Relaxed surfaces of Cu2GeTe2S (Cc)

Miller indices refer to the conventional cell with roughly a = 7.0 Å, b = 12.1 Å, c = 7.0 Å, beta = 109.5°. A slab's termination, or an adsorbate's site, needn't be the most stable one. Unless it was free, the lattice is the bulk crystal's, which may come from another functional.

A (11-1) slab (8 Cu, 4 Ge, 4 S and 8 Te atoms), relaxed in r2SCAN+rVV10 with the first 8 atoms held:
24
Lattice="7.0111 0 0 2.3237 7.7414 0 0 0 23.4048" pbc="T T F"
Te 6.018 0.284 10.709
S 7.401 4.156 10.672
Cu 3.575 1.03 10.829
Cu 5.283 4.737 11.097
Te 3.848 3.047 12.345
Te 4.935 6.94 12.307
Ge 1.422 3.856 12.769
Cu 2.528 7.561 12.897
Te 5.756 1.411 6.884
Te 7.242 6.505 7.215
Ge 4.567 7.076 7.298
Cu 3.98 2.631 8.19
S 2.44 1.158 8.914
Te 3.841 5.04 8.952
Ge 7.25 2.023 9.169
Cu 8.401 5.789 9.468
S 8.303 5.947 13.899
Te 7.252 2.057 14.247
Ge 6.118 6.67 14.646
Cu 4.747 2.727 14.742
Cu 2.976 5.56 15.137
Cu 2.443 1.683 15.22
S 4.246 0.743 15.895
Te 5.02 4.868 16.207

A (13-2) slab (16 Cu, 8 Ge, 8 S and 16 Te atoms), relaxed in r2SCAN+rVV10 with the first 20 atoms held:
48
Lattice="9.0499 0 0 2.7384 11.8181 0 0 0 24.1984" pbc="T T F"
Cu 4.786 0.313 10.079
Ge 6.583 8.414 10.105
Te 6.563 2.133 10.31
S 8.298 10.015 10.322
Te 7.399 5.958 10.396
Ge 1.963 3.185 11.336
Cu 3.921 10.897 11.411
Cu 3.21 7.296 11.48
Te 3.912 4.859 11.68
Te 2.972 0.832 11.814
S 4.804 8.84 11.76
Cu 9.127 9.765 12.385
Ge 7.476 1.987 12.732
Cu 8.417 5.704 12.706
S 9.191 3.588 12.95
Te 10.195 7.524 12.938
Te 11.031 11.35 13.024
Cu 4.814 4.47 14.038
Ge 5.595 8.576 13.964
Cu 4.103 0.869 14.108
Ge 2.855 3.188 7.22
Te 4.064 0.842 7.659
S 4.64 4.537 7.698
Te 5.797 8.544 7.67
Cu 4.187 6.65 7.976
Cu 5.073 10.923 7.971
Ge 9.753 9.644 8.302
Te 2.079 7.44 9.106
Te 2.857 11.16 9.075
S 1.212 3.427 9.198
Cu 8.83 1.778 9.316
Cu 9.597 5.522 9.325
Cu 5.481 4.373 9.732
S 5.781 2.402 14.271
Te 7.532 10.277 14.366
Te 6.618 6.197 14.489
Cu 1.131 3.322 15.002
Ge 2.247 7.279 15.292
S 3.867 9.012 15.404
Cu 3.064 11.191 15.359
Te 2.123 1.099 15.69
Te 3.054 4.851 15.812
Cu 8.425 6.153 16.228
Cu 9.147 9.73 16.201
Ge 6.392 2.242 16.604
Te 8.566 3.726 16.913
S 9.819 7.743 16.889
Te 10.314 11.744 17.093

A (12-1) slab (20 Cu, 10 Ge, 10 S and 20 Te atoms), relaxed in r2SCAN+rVV10 with the first 22 atoms held:
60
Lattice="8.0826 0 0 0.0199 16.6923 0 0 0 24.4302" pbc="T T F"
Cu 2.037 6.975 10.343
Te 4.074 12.994 10.437
Cu 6.078 7.434 10.775
Te 2.049 9.442 11.021
S 6.026 9.654 11.052
Ge 8.031 3.642 11.296
Cu 4.165 3.596 11.416
Te 4.068 6.14 11.626
Te 0.027 6.203 11.685
Cu 2.14 0.181 12.129
Ge 6.006 0.298 12.077
S 6.016 2.643 12.31
Cu 0.021 13.359 12.425
Te 2.039 2.685 12.519
Cu 4.062 13.818 12.858
Te 0.033 15.826 13.104
S 4.01 16.038 13.135
Ge 6.016 10.026 13.378
Cu 2.15 9.98 13.499
Te 2.052 12.524 13.709
Te 6.094 12.587 13.768
Ge 3.99 6.682 14.16
Ge 4.024 7.404 6.752
Te 1.192 10.27 7.146
Ge 1.888 4.284 7.525
Te 3.948 10.01 7.5
Cu 0.473 7.946 7.754
S 2.185 6.561 8.172
Te 6.276 6.95 8.22
Cu 6.259 4.478 8.52
Te 4.045 3.333 8.832
Ge 2.018 13.689 8.802
Cu 3.985 0.881 9.023
S 0.01 3.331 9.008
Cu 0.076 1.142 9.214
Te 6.127 16.397 9.514
Te 2.003 16.294 9.636
Ge 0.032 10.549 9.685
Cu 6.355 13.921 9.957
Cu 4.184 10.438 10.056
S 0.209 12.915 10.235
Cu 0.166 6.437 14.232
S 4.028 9.049 14.287
Cu 6.044 3.182 14.521
Te 8.076 9.063 14.679
Cu 2.051 3.705 14.886
S 2.151 5.937 15.203
Te 6.074 5.629 15.338
Ge 4.032 16.533 15.463
Cu 0.064 16.585 15.546
Te 0.068 2.379 15.732
Te 4.041 2.387 15.885
Cu 3.891 10.375 15.95
Cu 7.789 11.07 16.063
Ge 2.022 13.294 16.227
Cu 6.214 13.07 16.292
S 2.065 15.633 16.287
Te 6.089 15.582 16.697
S 0.179 12.719 17.376
Te 4.047 12.215 17.508

A (15-1) slab (20 Cu, 10 Ge, 10 S and 20 Te atoms), relaxed in r2SCAN+rVV10 with the first 23 atoms held:
60
Lattice="8.0826 0 0 -1.9958 15.544 0 0 0 25.2222" pbc="T T F"
S -0.031 13.286 10.522
Te 4.074 13.241 10.732
Cu 2.027 2.746 11.043
Te 0.017 1.219 11.302
Te 4.058 1.253 11.382
Cu 0.124 5.836 11.604
Ge 3.99 5.964 11.603
Te 6.08 4.485 12.076
S 1.975 4.667 12.189
Ge 6.016 9.34 12.232
Cu 2.15 9.25 12.324
Cu 0.021 12.776 12.7
S 4 8.018 12.759
Te 0.023 7.973 12.968
Cu 4.062 13.022 13.28
Te 2.052 11.495 13.539
Te 6.094 11.529 13.619
Cu 4.155 0.568 13.841
Ge -0.061 0.696 13.84
Te 0.033 14.761 14.313
S 4.01 14.943 14.426
Ge 1.964 4.072 14.469
Cu 6.181 3.982 14.561
Ge 5.671 0.838 6.861
Ge -0.293 4.057 7.269
Te 5.758 14.781 7.426
S 1.843 15.038 7.844
Cu 1.807 0.416 7.865
S 6.02 2.773 8.334
Te 1.856 2.872 8.442
Cu 4.139 3.912 8.47
Te -0.164 6.123 9.043
Te 3.998 6.371 9.001
Cu 1.813 7.55 8.973
Ge -0.219 11.386 8.972
Cu 6.075 7.781 9.284
Te 1.837 9.866 9.806
Cu 4.075 10.916 9.91
Cu 6.212 14.556 9.931
S 6.016 9.871 9.963
Ge 1.929 14.557 10.028
Cu 6.068 2.487 10.53
S -0.075 2.713 15.042
Cu 4.123 7.496 14.99
Te 4.067 2.72 15.198
Cu 0.013 7.837 15.554
Te 6.178 6.214 15.822
Te 2.055 6.255 15.891
Cu 6.332 10.686 16.023
Ge 2.057 10.894 16.056
Te 4.157 9.454 16.69
S 0.217 9.774 16.703
Ge 4.025 14.158 16.682
Cu 0.081 14.26 16.829
Cu 0.03 1.576 16.957
Cu 3.51 1.163 17.069
S 2.054 13.009 17.108
Te 6.105 12.789 17.444
Te 5.873 0.796 18.03
Te 1.659 0.54 18.544

A (22-1) slab (16 Cu, 8 Ge, 8 S and 16 Te atoms), relaxed in r2SCAN+rVV10 with the first 17 atoms held:
48
Lattice="7.0111 0 0 1.1526 13.3662 0 0 0 25.8168" pbc="T T F"
Ge 3.88 0.329 10.768
S 3.906 2.765 11.156
Cu 1.788 3.466 11.323
Te 1.44 5.966 11.585
Cu 6.044 6.767 11.888
Te 6.154 9.299 12.268
Cu 3.729 10.03 12.402
Cu 1.232 13.311 12.511
Te 3.676 12.577 12.69
Te 0.354 2.391 13.127
Ge 4.939 3.302 13.205
S 4.909 5.743 13.561
Ge 2.708 6.558 13.767
S 2.735 8.995 14.155
Cu 7.628 9.695 14.321
Te 7.28 12.195 14.584
Cu 4.873 12.996 14.887
Ge 1.354 4.703 7.034
Te 4.017 4.63 7.374
Ge 6.026 7.691 7.442
S 1.205 6.917 7.791
S 6.278 10.049 8.218
Te 2.82 0.127 8.453
Cu 4.372 11.027 8.75
Te 0.406 3.247 9.191
Cu 0.568 0.724 9.431
Cu 5.012 3.873 9.565
Te 4.764 6.499 9.585
Cu 2.355 7.311 9.662
Te 2.697 9.743 10.096
Ge 7.236 10.483 10.193
S 7.257 12.894 10.556
Te 3.786 2.171 15.266
Cu 1.333 2.905 15.418
Te 1.33 5.453 15.737
Cu 5.772 6.027 15.665
Te 6.162 8.538 16.075
Ge 3.756 9.514 16.212
S 3.609 11.885 16.391
Cu 5.818 2.703 16.648
Ge 1.466 12.941 16.785
S 0.68 1.715 17.24
Cu 3.191 6.215 17.269
Cu 5.381 12.085 17.556
Te 5.115 4.809 17.791
Cu 7.528 9.652 17.796
Te 2.692 8.471 18.289
Te 7.388 11.92 18.895

A (010) slab (8 Cu, 4 Ge, 4 S and 8 Te atoms), relaxed in r2SCAN+rVV10 with the first 8 atoms held:
24
Lattice="7.0004 0 0 -2.3458 6.6078 0 0 0 24.7798" pbc="T T F"
Ge -0.047 2.436 11.432
S 4.61 6.577 11.4
Cu 2.478 5.815 11.481
Te 2.42 3.254 11.575
Cu -1.281 5.859 13.205
Te 3.466 0.044 13.477
Te 5.794 3.348 13.564
Cu 3.392 2.555 13.835
Te 2.483 2.964 6.963
Te 6.885 0.042 7.438
Cu 2.498 5.155 8.012
Cu 0.324 2.544 8.147
Cu 3.503 2.682 9.279
Te 3.569 0.073 9.48
S 5.748 3.344 9.517
Ge -1.213 5.777 9.512
Te -2.25 6.599 15.468
S 2.279 3.334 15.607
Ge 2.295 5.693 15.606
Cu 0.111 2.599 15.651
Cu -0.732 5.342 17.027
S 1.156 6.476 17.384
Ge 3.233 2.319 17.743
Te 5.803 3.027 17.796

A (15-2) slab (24 Cu, 12 Ge, 12 S and 24 Te atoms), relaxed in r2SCAN+rVV10 with the first 27 atoms held:
72
Lattice="10.7118 0 0 2.2846 13.2016 0 0 0 26.0758" pbc="T T F"
S 4.074 1.822 10.814
Te 10.921 3.062 10.997
Ge 7.798 6.744 11.104
Te 7.037 4.287 11.512
Ge 4.043 8.011 11.539
Te 3.12 5.583 11.713
Cu 11.178 9.243 12
Te 10.202 6.895 12.062
Cu 6.996 10.378 12.157
S 6.256 8.242 12.314
Cu 3.185 11.656 12.511
Cu 10.052 13.146 12.477
S 2.538 9.504 12.801
Te 9.385 10.744 12.984
Ge 3.977 1.224 13.091
Ge 10.934 2.492 13.526
Te 5.501 11.969 13.499
Te 10.011 0.064 13.7
Te 6.382 1.375 14.049
Cu 7.357 3.724 13.987
Cu 3.176 4.859 14.144
S 2.436 2.723 14.301
Cu 10.077 6.137 14.498
Cu 6.232 7.627 14.465
S 9.429 3.985 14.788
Te 5.564 5.225 14.972
Ge 2.441 8.907 15.079
Ge 2.279 4.858 6.798
Ge 9.517 5.958 7.319
Te 1.275 2.419 7.544
Te 9.244 3.223 7.621
Te 4.696 4.412 7.909
S 11.607 6.079 8.418
Cu 5.708 6.594 8.54
Cu 1.635 8.11 8.745
Ge 11.445 12.578 8.741
S 7.829 7.241 8.875
Te 4.089 8.523 8.966
Cu 8.567 9.309 9.132
Ge 5.629 0.645 9.238
Cu 4.723 10.89 9.34
Te 10.938 10.004 9.504
Te 7.13 11.277 9.719
Cu 2.004 1.647 9.907
Cu 8.557 2.754 10.075
Te 3.096 12.558 10.121
S 7.776 0.613 10.364
Cu 4.713 3.998 10.44
Cu 11.603 5.452 10.552
Te 1.709 6.425 15.425
Ge 9.37 10.167 15.517
Te 8.432 7.744 15.711
Te 4.857 9.271 15.992
Cu 6.053 11.738 16.008
Cu 12.684 13.176 16.18
Cu 6.233 0.488 16.436
S 11.552 9.965 16.437
Cu 2.562 2.062 16.467
S 8.132 11.493 16.824
Ge 9.341 3.286 17.063
Te 4.166 12.944 17.227
Ge 5.679 4.415 17.436
Cu 11.329 7.91 17.423
Te 8.52 0.903 17.52
Cu 4.529 7.431 17.531
Te 4.739 2.048 17.812
Cu 9.158 6.55 17.753
Cu 2.399 5.875 17.853
Te 1.07 3.563 18.102
S 7.914 4.707 18.153
S 4.453 5.723 18.809
Te 11.075 6.352 19.362

A (110) slab (8 Cu, 4 Ge, 4 S and 8 Te atoms), relaxed in r2SCAN+rVV10 with the first 9 atoms held:
24
Lattice="7.0111 0 0 -1.1711 6.9134 0 0 0 25.0993" pbc="T T F"
Cu 3.575 0.495 10.65
Te 4.847 6.824 11.129
Cu 4.9 4.405 11.975
Te 0.314 3.688 12.172
Cu 0.204 1.241 12.928
Te 2.611 0.388 13.002
Cu 1.788 4.936 13.85
S 3.906 4.232 14.003
Ge 3.88 1.868 14.711
Te 5.172 6.123 6.842
S 0.158 2.811 8.228
Cu 5.266 4.065 8.316
Cu 3.643 6.17 8.786
Ge 0.356 0.473 8.868
S 1.444 6.032 9.113
Ge 1.364 3.882 9.827
Te 3.793 2.99 10.049
S 6.022 0.892 14.809
Ge 4.94 5.527 15.694
Cu 0.514 2.089 15.828
Te 0.337 4.592 15.958
Te 2.692 1.77 16.993
Cu 1.875 6.218 16.985
Te 3.975 5.43 17.99

A (100) slab (16 Cu, 8 Ge, 8 S and 16 Te atoms), relaxed in r2SCAN+rVV10 with the first 24 atoms held:
48
Lattice="7.0119 0 0 0 12.1498 0 0 0 25.1898" pbc="T T F"
S 5.827 0.917 10.429
S 2.321 11.233 10.429
Te 2.388 3.081 10.464
Te 5.894 9.069 10.464
Te 5.763 4.983 10.552
Te 2.257 7.167 10.552
Cu 4.779 2.722 11.234
Cu 1.273 9.428 11.234
Ge 1.141 0.949 11.251
Ge 4.647 11.201 11.251
Cu 1.145 5.076 11.463
Cu 4.651 7.073 11.463
S 1.15 5.158 13.727
S 4.656 6.992 13.727
Te 4.723 2.994 13.762
Te 1.217 9.156 13.762
Te 1.086 1.092 13.85
Te 4.592 11.058 13.85
Cu 0.102 3.353 14.532
Ge 3.476 5.126 14.55
Ge 6.982 7.024 14.55
Cu 3.608 8.797 14.532
Cu 3.48 0.998 14.761
Cu 6.986 11.151 14.761
Te 6.984 3.01 6.989
Te 3.478 9.14 6.989
Te 3.467 1.057 7.243
S 3.538 5.157 7.24
S 0.032 6.993 7.24
Te 6.973 11.093 7.243
Cu 2.396 3.284 7.877
Cu 5.902 8.866 7.877
Ge 5.85 5.119 7.963
Ge 2.344 7.031 7.963
Cu 5.814 1.008 8.144
Cu 2.308 11.142 8.144
S 3.675 0.78 16.987
S 0.169 11.37 16.987
Cu 2.503 2.607 17.087
Te 0.037 2.842 17.144
Te 3.543 9.308 17.144
Cu 6.009 9.543 17.087
Te 3.409 4.945 17.153
Cu 5.875 4.974 17.22
Cu 2.369 7.176 17.22
Te 6.915 7.205 17.153
Ge 5.773 0.73 18.256
Ge 2.267 11.42 18.256
